Relaxed structures: Fm-3m KF(100) on I41/a CaMoO4(001)

2 cells of KF(100) on 1 of CaMoO4(001), with [010] along [100]; the film is strained by −1.3% and −1.3% in the plane and +0.7% along its normal. The learned potential PET-MAD placed the film on the substrate, for up to three pairs of terminations. DFT then relaxed up to 6 Å on each side of the interface, with the rest of the substrate held and the rest of the film rigid, and the same atoms of each slab alone.

The interface (7 Ca, 14 F, 14 K, 7 Mo and 28 O atoms), relaxed in r2SCAN+rVV10:
70
Lattice="5.2092 0 0 0 5.2092 0 0 0 50.4" pbc="T T F"
O 4.327 1.164 6.667
O 0.876 4.057 6.665
Mo 5.205 0.004 7.64
Ca 2.602 2.605 7.693
O 1.283 0.893 8.544
O 3.923 4.317 8.543
O 3.955 1.758 9.479
O 1.255 3.451 9.482
Ca 2.603 0 10.417
Mo 0 2.604 10.421
O 0.802 1.357 11.393
O 4.406 3.852 11.393
O 3.404 1.343 12.302
O 1.805 3.866 12.302
Ca 0 0 13.27
Mo 2.605 2.605 13.27
O 1.343 1.805 14.238
O 3.866 3.404 14.238
O 3.866 0.799 15.129
O 1.343 4.41 15.129
Mo 2.605 0 16.096
Ca 0 2.605 16.096
O 1.805 1.262 17.064
O 3.404 3.947 17.064
O 4.41 1.262 17.955
O 0.799 3.947 17.955
Mo 0 0 18.923
Ca 2.605 2.605 18.923
O 1.262 0.799 19.891
O 3.947 4.41 19.891
O 3.973 1.793 20.789
O 1.236 3.417 20.789
Ca 2.604 0.001 21.754
Mo -0.001 2.605 21.769
O 0.876 1.386 22.73
O 4.333 3.826 22.729
O 3.508 1.282 23.595
O 1.702 3.93 23.598
Mo 2.605 2.605 24.424
Ca 5.208 0.002 24.616
O 1.466 1.777 25.46
O 3.748 3.432 25.458
F 5.203 0.008 26.943
K 2.599 0.011 27.58
K 5.205 2.613 27.637
F 2.6 2.616 28.054
F 2.591 0.02 30.381
K 5.196 0.021 30.4
F 5.197 2.625 30.416
K 2.592 2.625 30.496
K 2.593 0.016 33.085
F 5.198 0.016 33.085
F 2.593 2.621 33.085
K 5.198 2.621 33.085
F 2.593 0.016 35.742
K 5.198 0.016 35.742
K 2.593 2.621 35.742
F 5.198 2.621 35.742
K 2.593 0.016 38.398
F 5.198 0.016 38.398
F 2.593 2.621 38.398
K 5.198 2.621 38.398
F 2.597 0.021 41.066
K 5.207 0.023 41.056
K 2.602 2.628 41.056
F 5.202 2.626 41.066
K 2.593 0.016 43.716
F 5.196 0.015 43.693
F 2.592 2.62 43.693
K 5.197 2.621 43.716

The strained slab of Fm-3m KF(100) alone (14 F and 14 K atoms), relaxed in r2SCAN+rVV10:
28
Lattice="5.2092 0 0 0 5.2092 0 0 0 30.24" pbc="T T F"
K 2.589 0.02 7.141
K 5.193 2.624 7.147
F 5.192 0.019 7.162
F 2.587 2.624 7.168
F 2.588 0.021 9.802
K 5.194 0.019 9.811
K 2.59 2.625 9.816
F 5.193 2.624 9.806
K 2.593 0.017 12.468
F 5.197 0.017 12.468
F 2.593 2.622 12.468
K 5.197 2.622 12.468
F 2.593 0.017 15.124
K 5.197 0.017 15.124
K 2.593 2.622 15.124
F 5.197 2.622 15.124
K 2.593 0.017 17.781
F 5.197 0.017 17.781
F 2.593 2.622 17.781
K 5.197 2.622 17.781
F 2.596 0.022 20.449
K 5.206 0.024 20.439
K 2.602 2.629 20.439
F 5.201 2.627 20.449
K 2.592 0.017 23.099
F 5.196 0.016 23.075
F 2.591 2.62 23.075
K 5.197 2.621 23.099
